Relaxed structures: Fm-3m HfB12(110) on Fd-3m Ti2C(110)

3 cells of HfB12(110) on 2 of Ti2C(110), with [1-1-2] along [001]; the film is strained by −4.5% and −4.5% in the plane and +1.4% along its normal. The learned potential PET-MAD placed the film on the substrate, for up to three pairs of terminations. DFT then relaxed up to 6 Å on each side of the interface, with the rest of the substrate held and the rest of the film rigid, and the same atoms of each slab alone.

The interface (144 B, 32 C, 12 Hf and 64 Ti atoms), relaxed in r2SCAN+rVV10:
252
Lattice="0 8.6118 0 -12.179 0 0 0 0 35.84" pbc="T T F"
Ti -6.091 1.114 6.748
Ti -0.001 1.114 6.748
C -12.169 3.021 6.684
C -6.08 3.021 6.684
C -9.127 7.747 6.679
C -3.037 7.747 6.679
Ti -9.137 1.04 6.751
Ti -3.047 1.04 6.751
C -10.654 1.073 8.137
C -7.611 1.076 8.135
C -4.565 1.073 8.137
C -1.521 1.076 8.135
Ti -10.757 3.2 8.078
Ti -7.504 3.202 8.073
Ti -4.667 3.2 8.078
Ti -1.415 3.202 8.073
Ti -10.548 7.561 8.071
Ti -7.712 7.564 8.074
Ti -4.458 7.561 8.071
Ti -1.622 7.564 8.074
Ti -9.133 1.043 9.599
Ti -3.043 1.043 9.599
Ti -12.177 1.108 9.596
Ti -6.088 1.108 9.596
C -12.176 3.234 9.6
C -6.087 3.234 9.6
C -9.131 7.528 9.598
C -3.042 7.528 9.598
Ti -6.089 5.34 9.711
Ti 0.001 5.34 9.711
Ti -9.135 5.425 9.713
Ti -3.045 5.425 9.713
Ti -10.726 3.279 11.127
Ti -7.542 3.278 11.125
Ti -4.636 3.279 11.127
Ti -1.453 3.278 11.125
C -10.655 5.38 11.142
C -7.611 5.381 11.142
C -4.566 5.38 11.142
C -1.521 5.381 11.142
Ti -10.59 7.486 11.124
Ti -7.68 7.486 11.127
Ti -4.5 7.486 11.124
Ti -1.59 7.486 11.127
C -6.09 3.229 12.645
C 0 3.229 12.645
Ti -6.09 5.331 12.572
Ti 0 5.331 12.572
Ti -9.134 5.434 12.572
Ti -3.045 5.434 12.572
C -9.134 7.535 12.645
C -3.045 7.535 12.645
Ti -9.134 1.025 12.717
Ti -3.045 1.025 12.717
Ti -6.09 1.127 12.717
Ti 0 1.127 12.717
C -4.57 1.096 14.145
Ti -7.557 3.154 14.147
Ti -4.648 3.19 14.131
Ti -4.496 7.608 14.149
C -10.652 1.078 14.164
C -7.622 1.065 14.184
C -1.51 1.087 14.158
Ti -10.758 3.172 14.21
Ti -1.444 3.163 14.19
Ti -10.607 7.586 14.152
Ti -7.696 7.593 14.165
Ti -1.58 7.622 14.17
Ti -12.138 1.095 15.649
Ti -6.061 1.124 15.58
Ti -3.06 1.071 15.611
Ti -6.151 5.306 15.577
C -9.182 7.441 15.647
Ti -9.171 0.962 15.717
C -6.099 3.213 15.665
Ti -3.01 5.517 15.692
C -3.014 7.589 15.655
C -0.046 3.199 15.78
Ti -0.036 5.292 15.835
Ti -9.262 5.399 15.761
C -4.565 5.53 16.887
C -7.709 5.379 17.024
Ti -4.55 3.333 17.131
Ti -7.601 3.29 17.207
C -1.624 5.375 17.164
Ti -7.702 7.454 17.206
Ti -4.481 7.713 17.196
Ti -1.536 3.206 17.31
C -10.701 5.276 17.267
Ti -10.737 7.43 17.282
Ti -1.679 7.612 17.315
B -10.609 0.983 17.455
Ti -10.889 3.202 17.493
B -3.571 1.367 17.756
B -9.203 0.177 18.033
B -9.152 1.792 17.951
B -0.03 0.626 18.065
Ti -6.04 5.463 18.219
Ti -9.137 5.314 18.649
Ti -3.18 5.603 18.625
Ti -0.184 5.437 18.677
B -5.992 3.082 18.792
B -6.075 8.032 18.871
B -0.147 7.685 18.967
B -4.534 2.03 19.11
B -0.386 1.855 19.21
B -9.008 2.993 19.17
B -0.219 3.456 19.229
B -9.219 7.531 19.177
B -6.03 1.09 19.325
B -4.56 3.935 19.355
B -4.741 7.167 19.374
B -7.464 3.914 19.454
B -10.852 6.929 19.543
B -3.125 7.806 19.51
B -7.356 2.196 19.582
B -1.592 6.981 19.629
Hf -10.493 0.766 19.924
Hf -2.496 2.944 20.305
Hf -6.3 5.76 20.616
B -1.676 5.522 20.712
B -0.09 7.361 20.733
B -5.774 8.131 20.676
B -4.386 1.547 20.821
B -0.197 4.497 20.789
B -3.102 0.331 20.902
B -0.39 1.637 20.947
B -9.685 2.808 20.935
B -8.414 4.432 20.917
B -11.136 5.993 20.941
B -8.777 7.534 20.919
B -4.404 4.383 21.012
B -4.216 7.367 21
B -8.178 1.801 21.073
B -7.121 3.314 21.119
B -0.292 0.071 21.749
B -2.917 4.945 21.738
B -8.359 5.95 21.703
B -7.112 7.688 21.68
B -4.585 0.192 21.831
B -8.27 0.315 21.846
B -1.779 0.925 21.795
B -11.08 2.228 21.777
B -0.307 3.167 21.83
B -0.391 5.918 21.824
B -4.404 2.863 21.884
B -5.778 3.844 21.945
B -4.283 5.935 21.906
B -9.872 6.606 21.949
B -8.515 3.16 22.03
B -9.779 8.28 22.431
B -11.085 0.649 22.576
B -1.691 2.511 22.617
B -2.985 3.468 22.679
B -5.739 5.403 22.793
B -7.065 6.345 22.765
Hf -6.42 1.644 23.03
Hf -10.566 4.452 22.977
Hf -2.426 7.361 22.967
B -8.543 5.88 23.539
B -0.304 0.125 23.555
B -8.525 0.199 23.608
B -4.449 0.176 23.567
B -1.735 1.091 23.604
B -11.126 2.069 23.584
B -4.364 2.994 23.632
B -0.363 3.071 23.613
B -2.993 4.945 23.587
B -0.362 5.917 23.562
B -9.877 6.938 23.644
B -7.095 7.87 23.561
B -8.483 3.046 23.655
B -5.786 3.953 23.683
B -4.378 5.94 23.665
B -3.03 0.655 24.541
B -8.47 1.571 24.541
B -4.437 1.632 24.513
B -0.353 1.603 24.529
B -9.859 2.572 24.515
B -7.089 3.526 24.541
B -0.35 4.442 24.541
B -8.496 4.502 24.513
B -4.413 4.474 24.529
B -1.74 5.443 24.515
B -11.149 6.397 24.541
B -8.473 7.345 24.529
B -4.41 7.313 24.541
B -0.377 7.373 24.513
B -5.8 8.313 24.515
Hf -10.516 0.178 25.198
Hf -2.397 3.048 25.198
Hf -6.456 5.919 25.198
B -5.781 1.136 25.459
B -7.107 2.075 25.451
B -9.841 4.007 25.459
B -11.166 4.945 25.451
B -1.722 6.878 25.459
B -3.047 7.816 25.451
B -0.331 1.587 26.172
B -4.391 4.458 26.172
B -8.45 7.328 26.172
B -4.366 1.683 26.312
B -9.885 2.492 26.313
B -8.426 4.554 26.312
B -1.766 5.363 26.313
B -0.306 7.425 26.312
B -5.825 8.233 26.313
B -2.986 0.708 26.377
B -8.507 1.516 26.374
B -7.046 3.579 26.377
B -0.388 4.386 26.374
B -11.105 6.449 26.377
B -4.447 7.257 26.374
B -8.56 0.057 27.243
B -0.203 0.229 27.203
B -1.631 1.242 27.246
B -11.185 1.92 27.202
B -0.441 2.927 27.243
B -4.262 3.1 27.203
B -5.69 4.112 27.246
B -3.066 4.791 27.202
B -4.501 5.798 27.243
B -8.322 5.97 27.203
B -9.75 6.983 27.246
B -7.126 7.661 27.202
B -4.431 0.183 27.287
B -8.491 3.054 27.287
B -0.371 5.925 27.287
Hf -6.469 1.62 27.657
Hf -10.529 4.491 27.657
Hf -2.41 7.361 27.657
B -11.146 0.624 28.576
B -1.537 2.437 28.566
B -3.026 3.495 28.576
B -5.597 5.308 28.566
B -7.086 6.365 28.576
B -9.656 8.179 28.566
B -0.857 0.774 28.869
B -11.925 2.352 28.865
B -4.917 3.644 28.869
B -3.806 5.222 28.865
B -8.976 6.515 28.869
B -7.865 8.093 28.865
B -4.833 0.459 28.971
B -8.893 3.33 28.971
B -0.773 6.2 28.971
B -4.635 2.083 29.228
B -10.355 2.589 29.216
B -8.695 4.954 29.228
B -2.236 5.46 29.216
B -0.575 7.824 29.228
B -6.296 8.33 29.216

The strained slab of Fm-3m HfB12(110) alone (144 B and 12 Hf atoms), relaxed in r2SCAN+rVV10:
156
Lattice="0 8.6118 0 -12.179 0 0 0 0 24" pbc="T T F"
B -8.726 0.633 6.897
B -2.393 0.958 6.915
B -0.608 3.503 6.896
B -6.453 3.829 6.915
B -4.666 6.374 6.897
B -10.512 6.699 6.915
B -3.991 0.955 7.213
B -0.895 1.814 7.172
B -9.216 2.148 7.219
B -8.05 3.825 7.213
B -4.955 4.684 7.172
B -1.097 5.018 7.219
B -12.11 6.696 7.213
B -9.014 7.555 7.173
B -5.157 7.889 7.219
B -7.248 2.03 7.385
B -11.307 4.901 7.385
B -3.188 7.771 7.385
B -5.741 0.938 7.483
B -9.801 3.809 7.483
B -1.681 6.679 7.483
Hf -10.742 0.157 8.274
Hf -2.623 3.027 8.274
Hf -6.682 5.898 8.274
B -4.695 1.427 8.838
B -0.529 1.57 8.819
B -9.907 2.661 8.831
B -8.754 4.298 8.838
B -4.589 4.44 8.819
B -1.788 5.531 8.831
B -0.635 7.169 8.838
B -8.649 7.311 8.819
B -5.847 8.402 8.831
B -3.238 0.432 8.862
B -8.481 1.632 8.87
B -7.298 3.303 8.862
B -0.361 4.503 8.87
B -11.357 6.173 8.862
B -4.421 7.373 8.87
B -0.558 0.01 9.698
B -11.247 2.108 9.697
B -4.618 2.88 9.698
B -3.128 4.978 9.697
B -8.678 5.751 9.698
B -7.187 7.849 9.697
B -8.565 0.217 9.765
B -1.936 0.985 9.765
B -0.445 3.088 9.765
B -5.995 3.855 9.765
B -4.505 5.958 9.765
B -10.055 6.726 9.765
B -4.537 0.097 9.918
B -8.597 2.967 9.918
B -0.477 5.838 9.918
B -11.33 0.591 10.574
B -1.886 2.526 10.56
B -3.21 3.462 10.574
B -5.946 5.396 10.56
B -7.27 6.332 10.574
B -10.005 8.267 10.56
Hf -6.583 1.54 10.914
Hf -10.642 4.41 10.914
Hf -2.523 7.281 10.914
B -0.518 0.084 11.515
B -11.304 2.05 11.515
B -4.578 2.955 11.515
B -3.185 4.921 11.515
B -8.637 5.825 11.515
B -7.245 7.791 11.515
B -4.561 0.111 11.559
B -8.663 0.156 11.555
B -1.912 1.095 11.558
B -8.621 2.982 11.559
B -0.544 3.027 11.555
B -5.971 3.965 11.558
B -4.604 5.898 11.555
B -0.502 5.852 11.559
B -10.031 6.836 11.558
B -4.597 1.583 12.446
B -10.019 2.524 12.447
B -8.656 4.454 12.446
B -1.9 5.394 12.447
B -0.537 7.325 12.446
B -5.96 8.265 12.447
B -3.189 0.607 12.473
B -8.63 1.523 12.473
B -0.513 1.555 12.462
B -7.249 3.478 12.473
B -4.573 4.426 12.462
B -0.51 4.394 12.473
B -11.309 6.348 12.473
B -8.632 7.296 12.462
B -4.57 7.264 12.473
Hf -10.676 0.13 13.13
Hf -2.557 3 13.13
Hf -6.616 5.871 13.13
B -5.941 1.088 13.392
B -7.267 2.026 13.384
B -10.001 3.959 13.392
B -11.326 4.897 13.384
B -1.882 6.829 13.392
B -3.207 7.768 13.384
B -0.491 1.539 14.105
B -4.55 4.41 14.105
B -8.61 7.28 14.105
B -4.526 1.635 14.245
B -10.045 2.444 14.245
B -8.586 4.506 14.245
B -1.925 5.315 14.245
B -0.466 7.376 14.245
B -5.985 8.185 14.245
B -3.146 0.66 14.309
B -8.667 1.467 14.307
B -7.206 3.531 14.309
B -0.547 4.338 14.307
B -11.265 6.401 14.309
B -4.607 7.209 14.307
B -0.363 0.181 15.135
B -11.345 1.872 15.134
B -4.422 3.051 15.135
B -3.226 4.742 15.134
B -8.482 5.922 15.135
B -7.286 7.613 15.134
B -8.72 0.009 15.175
B -4.591 0.135 15.219
B -1.791 1.193 15.178
B -0.601 2.879 15.175
B -8.651 3.006 15.219
B -5.85 4.064 15.178
B -4.661 5.75 15.175
B -0.531 5.876 15.219
B -9.91 6.935 15.178
Hf -6.629 1.572 15.589
Hf -10.689 4.443 15.589
Hf -2.57 7.313 15.589
B -11.306 0.576 16.508
B -1.697 2.389 16.498
B -3.186 3.447 16.508
B -5.757 5.26 16.498
B -7.246 6.317 16.508
B -9.816 8.13 16.498
B -1.017 0.725 16.801
B -12.085 2.303 16.797
B -5.077 3.596 16.801
B -3.966 5.174 16.797
B -9.136 6.467 16.801
B -8.025 8.045 16.797
B -4.993 0.411 16.903
B -9.052 3.282 16.903
B -0.933 6.152 16.903
B -10.515 2.541 17.148
B -2.396 5.411 17.148
B -6.456 8.282 17.148
B -4.795 2.035 17.161
B -8.855 4.905 17.161
B -0.735 7.776 17.161

The interface (144 B, 32 C, 12 Hf and 64 Ti atoms), relaxed in r2SCAN+rVV10:
252
Lattice="0 8.6118 0 -12.179 0 0 0 0 35.84" pbc="T T F"
Ti -12.177 1.136 6.728
Ti -6.088 1.136 6.728
C -12.172 3.052 6.68
C -6.082 3.052 6.68
Ti -9.133 0.985 6.785
Ti -3.043 0.985 6.785
Ti -7.51 3.213 8.05
Ti -1.421 3.213 8.05
C -10.653 1.091 8.143
C -7.609 1.091 8.14
C -4.564 1.091 8.143
C -1.519 1.091 8.14
Ti -10.752 3.211 8.056
Ti -4.662 3.211 8.056
Ti -10.583 7.594 8.143
Ti -7.683 7.596 8.142
Ti -4.493 7.594 8.143
Ti -1.594 7.596 8.142
Ti -9.131 1.032 9.6
Ti -3.042 1.032 9.6
Ti -12.176 1.127 9.592
Ti -6.086 1.127 9.592
C -12.177 3.244 9.593
C -6.087 3.244 9.593
C -9.132 7.522 9.612
C -3.042 7.522 9.612
Ti -6.09 5.336 9.711
Ti 0 5.336 9.711
Ti -9.134 5.428 9.695
Ti -3.045 5.428 9.695
Ti -10.727 3.28 11.123
Ti -7.542 3.279 11.121
Ti -4.637 3.28 11.123
Ti -1.452 3.279 11.121
C -10.655 5.381 11.139
C -7.611 5.381 11.139
C -4.566 5.381 11.139
C -1.521 5.381 11.139
Ti -10.59 7.486 11.129
Ti -7.679 7.486 11.131
Ti -4.501 7.486 11.129
Ti -1.59 7.486 11.131
C -6.09 3.229 12.643
C 0 3.229 12.643
Ti -6.09 5.331 12.571
Ti 0 5.331 12.571
Ti -9.134 5.434 12.571
Ti -3.045 5.434 12.571
C -9.134 7.535 12.643
C -3.045 7.535 12.643
Ti -9.134 1.025 12.716
Ti -3.045 1.025 12.716
Ti -6.09 1.127 12.716
Ti 0 1.127 12.716
C -10.655 1.075 14.15
Ti -7.542 3.168 14.133
Ti -10.588 7.606 14.139
C -7.603 1.089 14.167
C -4.577 1.069 14.18
C -1.553 1.062 14.181
Ti -1.459 3.127 14.18
Ti -10.729 3.156 14.182
Ti -4.621 3.158 14.151
Ti -7.681 7.62 14.179
Ti -4.503 7.597 14.152
Ti -1.606 7.599 14.166
Ti -9.128 1.066 15.595
Ti -0.011 1.085 15.611
C -6.074 3.279 15.627
Ti -9.117 5.492 15.575
Ti -3.124 0.995 15.7
Ti -6.073 1.173 15.691
C 0 3.169 15.693
Ti -0.032 5.245 15.68
Ti -6.043 5.333 15.651
Ti -3.026 5.435 15.682
C -3.062 7.511 15.669
C -9.167 7.595 15.688
C -10.684 5.315 16.922
C -4.585 5.338 17.04
C -1.497 5.326 17.005
C -7.545 5.481 16.963
Ti -7.537 3.329 17.154
Ti -4.524 7.4 17.216
Ti -10.671 7.5 17.168
Ti -4.668 3.283 17.304
Ti -1.605 7.597 17.288
Ti -7.724 7.666 17.265
Ti -10.799 2.945 17.411
Ti -1.371 3.142 17.358
B -4.916 0.911 17.694
B -12.152 0.826 17.884
B -8.18 1.462 18.248
B -6.302 1.837 18.25
Ti -9.161 5.3 18.187
C -3.525 0.354 18.326
Ti -3.003 5.255 18.435
Ti -0.007 5.411 18.567
Ti -6.126 5.464 18.574
C -9.278 7.427 18.76
B -9.002 3.065 18.9
B -3.141 7.474 18.938
B -2.857 3.068 19.07
B -2.623 1.292 19.189
B -6.061 3.361 19.203
B -8.505 0.128 19.345
B -11.471 1.576 19.266
B -1.689 6.731 19.3
B -10.558 6.821 19.374
B -7.64 7.132 19.448
B -9.6 1.575 19.525
B -12.029 3.284 19.548
B -4.383 3.902 19.508
B -10.422 3.957 19.455
B -1.452 3.984 19.645
B -5.883 7.394 19.614
B -4.408 6.611 19.667
Hf -4.816 1.714 20.136
Hf -0.513 8.325 20.302
B -1.382 5.654 20.643
B -2.95 3.813 20.728
Hf -8.941 5.399 20.652
B -2.878 6.687 20.697
B -10.699 1.084 20.835
B -9.452 2.958 20.792
B -4.143 5.156 20.844
B -2.606 0.948 20.93
B -12.093 2.156 20.919
B -6.491 3.607 20.932
B -6.904 6.666 20.918
B -10.828 6.755 21.038
B -5.514 8.35 21.043
B -10.975 3.785 21.05
B -8.129 7.895 21.05
B -6.967 0.713 21.167
B -8.128 3.436 21.746
B -6.902 5.194 21.75
B -1.268 1.645 21.835
B -2.754 2.497 21.809
B -2.679 5.247 21.815
B -0.146 6.201 21.773
B -2.703 8.007 21.787
B -10.804 8.303 21.834
B -4.11 0.308 21.87
B -6.942 2.21 21.869
B -10.703 2.383 21.949
B -5.367 4.557 21.912
B -10.968 5.214 21.942
B -9.442 7.335 21.953
B -6.761 7.944 22.064
B -5.456 2.89 22.475
B -1.35 0.048 22.639
B -4.144 1.912 22.628
B -0.049 7.717 22.659
B -8.191 4.807 22.801
B -9.508 5.768 22.819
Hf -8.767 0.916 23.065
Hf -0.638 3.812 23.071
Hf -4.708 6.706 23.062
B -1.324 1.471 23.629
B -10.794 2.371 23.629
B -6.725 2.354 23.632
B -2.772 2.422 23.627
B -8.149 3.305 23.624
B -5.361 4.274 23.64
B -2.689 5.243 23.565
B -6.745 5.282 23.614
B -0.065 6.254 23.627
B -2.708 8.091 23.601
B -10.863 8.179 23.648
B -4.106 0.509 23.658
B -10.871 5.229 23.69
B -9.445 7.226 23.699
B -6.755 8.098 23.688
B -6.781 0.974 24.547
B -0.025 1.914 24.549
B -10.841 3.844 24.547
B -4.085 4.784 24.549
B -2.722 6.715 24.547
B -8.144 7.655 24.549
B -10.814 0.913 24.575
B -2.698 0.945 24.563
B -9.434 2.868 24.575
B -6.757 3.816 24.563
B -2.695 3.784 24.575
B -1.314 5.739 24.575
B -10.817 6.686 24.563
B -6.755 6.654 24.575
B -5.374 8.609 24.575
Hf -4.741 2.39 25.232
Hf -8.801 5.261 25.232
Hf -0.682 8.131 25.232
B -8.126 0.478 25.494
B -9.451 1.416 25.485
B -0.007 3.349 25.494
B -1.332 4.287 25.485
B -4.066 6.219 25.494
B -5.391 7.158 25.485
B -2.675 0.929 26.207
B -6.735 3.8 26.207
B -10.795 6.67 26.207
B -6.711 1.025 26.346
B -0.051 1.834 26.347
B -10.77 3.896 26.346
B -4.11 4.705 26.347
B -2.651 6.766 26.346
B -8.17 7.575 26.347
B -5.331 0.05 26.411
B -10.851 0.857 26.409
B -9.39 2.921 26.411
B -2.732 3.728 26.409
B -1.271 5.791 26.411
B -6.792 6.599 26.409
B -1.351 1.262 27.236
B -6.607 2.441 27.237
B -5.41 4.133 27.236
B -10.667 5.312 27.237
B -9.47 7.003 27.236
B -2.547 8.183 27.237
B -3.975 0.583 27.28
B -2.786 2.269 27.277
B -10.835 2.396 27.321
B -8.035 3.454 27.28
B -6.845 5.14 27.277
B -2.716 5.266 27.321
B -12.095 6.325 27.28
B -10.905 8.01 27.277
B -6.776 8.137 27.321
Hf -8.814 0.962 27.691
Hf -0.695 3.833 27.691
Hf -4.754 6.703 27.691
B -3.882 1.779 28.6
B -5.371 2.837 28.61
B -7.941 4.65 28.6
B -9.431 5.707 28.61
B -12.001 7.52 28.6
B -1.311 8.578 28.61
B -3.201 0.115 28.903
B -2.091 1.693 28.899
B -7.261 2.986 28.903
B -6.15 4.564 28.899
B -11.321 5.857 28.903
B -10.21 7.435 28.899
B -11.237 2.672 29.005
B -3.118 5.542 29.005
B -7.177 8.413 29.005
B -6.98 1.425 29.262
B -0.521 1.931 29.25
B -11.039 4.295 29.262
B -4.58 4.801 29.25
B -2.92 7.166 29.262
B -8.64 7.672 29.25

The interface (144 B, 32 C, 12 Hf and 64 Ti atoms), relaxed in r2SCAN+rVV10:
252
Lattice="0 8.6118 0 -12.179 0 0 0 0 35.84" pbc="T T F"
C -12.169 3.021 6.712
C -6.08 3.021 6.712
C -9.127 7.747 6.707
C -3.037 7.747 6.707
Ti -9.137 1.04 6.779
Ti -3.047 1.04 6.779
Ti -6.091 1.114 6.776
Ti -0.001 1.114 6.776
Ti -10.757 3.2 8.105
Ti -7.504 3.202 8.101
Ti -4.667 3.2 8.105
Ti -1.415 3.202 8.101
Ti -10.548 7.561 8.099
Ti -7.712 7.564 8.102
Ti -4.458 7.561 8.099
Ti -1.622 7.564 8.102
C -10.654 1.073 8.165
C -7.611 1.076 8.163
C -4.565 1.073 8.165
C -1.521 1.076 8.163
Ti -9.133 1.043 9.627
Ti -3.043 1.043 9.627
Ti -12.177 1.108 9.624
Ti -6.088 1.108 9.624
C -12.176 3.234 9.628
C -6.087 3.234 9.628
C -9.131 7.528 9.626
C -3.042 7.528 9.626
Ti -6.089 5.34 9.739
Ti 0.001 5.34 9.739
Ti -9.135 5.425 9.74
Ti -3.045 5.425 9.74
Ti -10.726 3.279 11.155
Ti -7.542 3.278 11.153
Ti -4.636 3.279 11.155
Ti -1.453 3.278 11.153
C -10.655 5.38 11.169
C -7.611 5.381 11.17
C -4.566 5.38 11.169
C -1.521 5.381 11.17
Ti -10.59 7.486 11.152
Ti -7.68 7.486 11.155
Ti -4.5 7.486 11.152
Ti -1.59 7.486 11.155
Ti -6.09 5.331 12.6
Ti 0 5.331 12.6
Ti -9.134 5.434 12.6
Ti -3.045 5.434 12.6
Ti -9.134 1.025 12.745
Ti -3.045 1.025 12.745
Ti -6.09 1.127 12.745
Ti 0 1.127 12.745
C -6.09 3.229 12.673
C 0 3.229 12.673
C -9.134 7.535 12.673
C -3.045 7.535 12.673
C -10.656 1.053 14.195
C -7.606 1.055 14.186
C -4.555 1.093 14.183
C -1.52 1.103 14.177
Ti -10.734 3.15 14.194
Ti -7.514 3.143 14.218
Ti -4.635 3.167 14.2
Ti -1.455 3.178 14.188
Ti -10.566 7.584 14.235
Ti -7.692 7.577 14.211
Ti -4.481 7.623 14.203
Ti -1.586 7.635 14.181
Ti -9.115 1.004 15.634
Ti -12.176 1.121 15.647
Ti -6.075 1.085 15.62
Ti -6.063 5.24 15.65
Ti -12.127 5.295 15.649
Ti -3.022 5.54 15.62
Ti -3.035 1.108 15.659
C -0.054 3.208 15.711
C -3.012 7.646 15.716
C -5.99 3.139 15.804
Ti -9.113 5.421 15.754
C -9.127 7.528 15.83
C -4.531 5.507 16.942
C -1.509 5.5 16.952
Ti -10.716 3.097 17.13
C -7.594 5.231 17.066
C -10.581 5.285 17.107
Ti -1.463 7.635 17.12
Ti -7.516 3.142 17.187
Ti -4.48 7.749 17.244
Ti -1.465 3.27 17.34
Ti -7.533 7.374 17.254
Ti -4.445 3.346 17.43
Ti -10.419 7.404 17.538
Ti -0.056 5.193 18.326
Ti -5.993 5.231 18.373
Ti -3.066 5.862 18.386
Ti -9.076 5.133 18.75
B -3.558 1.105 18.766
B -0.214 1.702 18.849
B -10.862 0.871 19.003
B -7.374 0.333 19.081
B -5.983 7.778 19.103
B -2.694 8.165 19.059
B -9.889 2.432 19.216
B -1.777 1.083 19.306
B -6.799 3.284 19.346
B -11.335 3.374 19.267
B -8.515 7.48 19.299
B -2.834 3.886 19.442
B -7.194 6.455 19.516
B -11.457 6.64 19.526
B -4.348 4.617 19.605
B -4.432 8.406 19.733
B -1.687 5.006 19.822
B -7.261 1.792 19.943
B -2.978 2.266 19.91
B -8.53 2.937 20.083
B -11.073 8.099 20.088
B -11.247 2.014 20.242
B -11.102 4.841 20.175
B -7.159 4.918 20.239
B -9.815 6.934 20.194
B -5.659 4.022 20.328
B -7.182 7.848 20.388
B -4.389 1.457 20.482
B -3.16 5.386 20.54
B -0.378 5.676 20.497
B -3.151 7.302 20.453
B -1.7 8.276 20.598
B -5.79 2.356 20.668
B -0.32 7.406 20.754
B -8.52 4.393 21.031
B -9.795 5.403 21.045
Hf -9.19 0.63 21.128
Hf -1.01 3.203 21.109
Hf -5.303 6.319 21.159
B -4.345 8.567 21.627
B -3.076 2.055 21.753
B -8.509 2.918 21.937
B -11.336 4.924 21.878
B -1.779 0.863 21.962
B -11.252 1.98 21.963
B -6.943 2.051 21.958
B -5.785 3.632 22.029
B -7.095 4.872 21.978
B -9.798 6.857 21.983
B -11.328 7.764 22.014
B -7.144 7.849 22.043
B -2.746 7.944 22.016
B -0.352 6.2 22.101
B -3.224 5.106 22.176
B -3.261 0.721 22.831
B -9.825 2.534 22.838
B -3.01 3.424 22.764
B -11.234 3.532 22.814
B -5.612 8.255 22.77
B -11.205 0.526 22.892
B -6.956 0.702 22.916
B -0.474 1.446 22.871
B -7.202 3.454 22.922
B -4.491 4.224 22.933
B -1.631 5.471 22.906
B -11.095 6.311 22.928
B -7.105 6.284 22.865
B -8.512 7.266 22.891
B -2.903 6.563 22.986
B -4.364 5.843 23.567
B -8.454 0.161 23.702
B -0.394 2.993 23.741
B -1.682 3.948 23.702
B -5.697 6.792 23.72
B -9.796 1.062 23.753
Hf -9.113 4.899 23.797
Hf -5.124 2.063 24.044
Hf -1.029 7.823 24.035
B -11.204 0.556 24.64
B -3.063 0.613 24.604
B -7.118 0.667 24.644
B -0.408 1.547 24.644
B -9.782 2.564 24.641
B -3.084 3.426 24.64
B -11.178 3.538 24.644
B -7.123 3.484 24.604
B -4.467 4.417 24.644
B -1.663 5.435 24.641
B -7.144 6.297 24.64
B -11.183 6.355 24.604
B -3.058 6.409 24.644
B -8.527 7.288 24.644
B -5.722 8.306 24.641
B -4.441 0.164 25.548
B -1.69 1.078 25.549
B -11.177 2.043 25.505
B -7.103 2.034 25.548
B -3.1 2.063 25.549
B -8.501 3.035 25.548
B -5.75 3.949 25.549
B -11.163 4.905 25.548
B -7.16 4.933 25.549
B -3.058 4.914 25.505
B -0.382 5.905 25.548
B -9.809 6.819 25.549
B -11.219 7.804 25.549
B -7.117 7.785 25.505
B -3.044 7.775 25.548
Hf -9.154 0.612 26.406
Hf -1.034 3.482 26.406
Hf -5.094 6.353 26.406
B -4.435 1.583 26.509
B -5.769 2.528 26.507
B -8.495 4.454 26.509
B -9.829 5.398 26.507
B -0.376 7.325 26.509
B -1.71 8.269 26.507
B -11.177 2.041 27.145
B -3.057 4.912 27.145
B -7.117 7.782 27.145
B -4.488 0.08 27.381
B -1.637 1.164 27.375
B -7.167 1.955 27.372
B -3.037 2.135 27.385
B -8.548 2.951 27.381
B -5.697 4.034 27.375
B -11.227 4.826 27.372
B -7.097 5.005 27.385
B -0.428 5.821 27.381
B -9.756 6.905 27.375
B -3.107 7.696 27.372
B -11.156 7.876 27.385
B -7.236 0.501 28.24
B -0.291 1.718 28.242
B -9.892 2.389 28.245
B -11.296 3.371 28.24
B -4.351 4.589 28.242
B -1.772 5.259 28.245
B -3.176 6.242 28.24
B -8.41 7.46 28.242
B -5.832 8.13 28.245
B -3.046 0.6 28.279
B -11.077 0.718 28.255
B -7.106 3.47 28.279
B -2.958 3.588 28.255
B -11.166 6.341 28.279
B -7.018 6.459 28.255
Hf -5.105 2.055 28.672
Hf -9.165 4.926 28.672
Hf -1.045 7.796 28.672
B -8.526 0.176 29.283
B -9.792 1.063 29.294
B -0.407 3.047 29.283
B -1.672 3.934 29.294
B -4.466 5.917 29.283
B -5.732 6.804 29.294
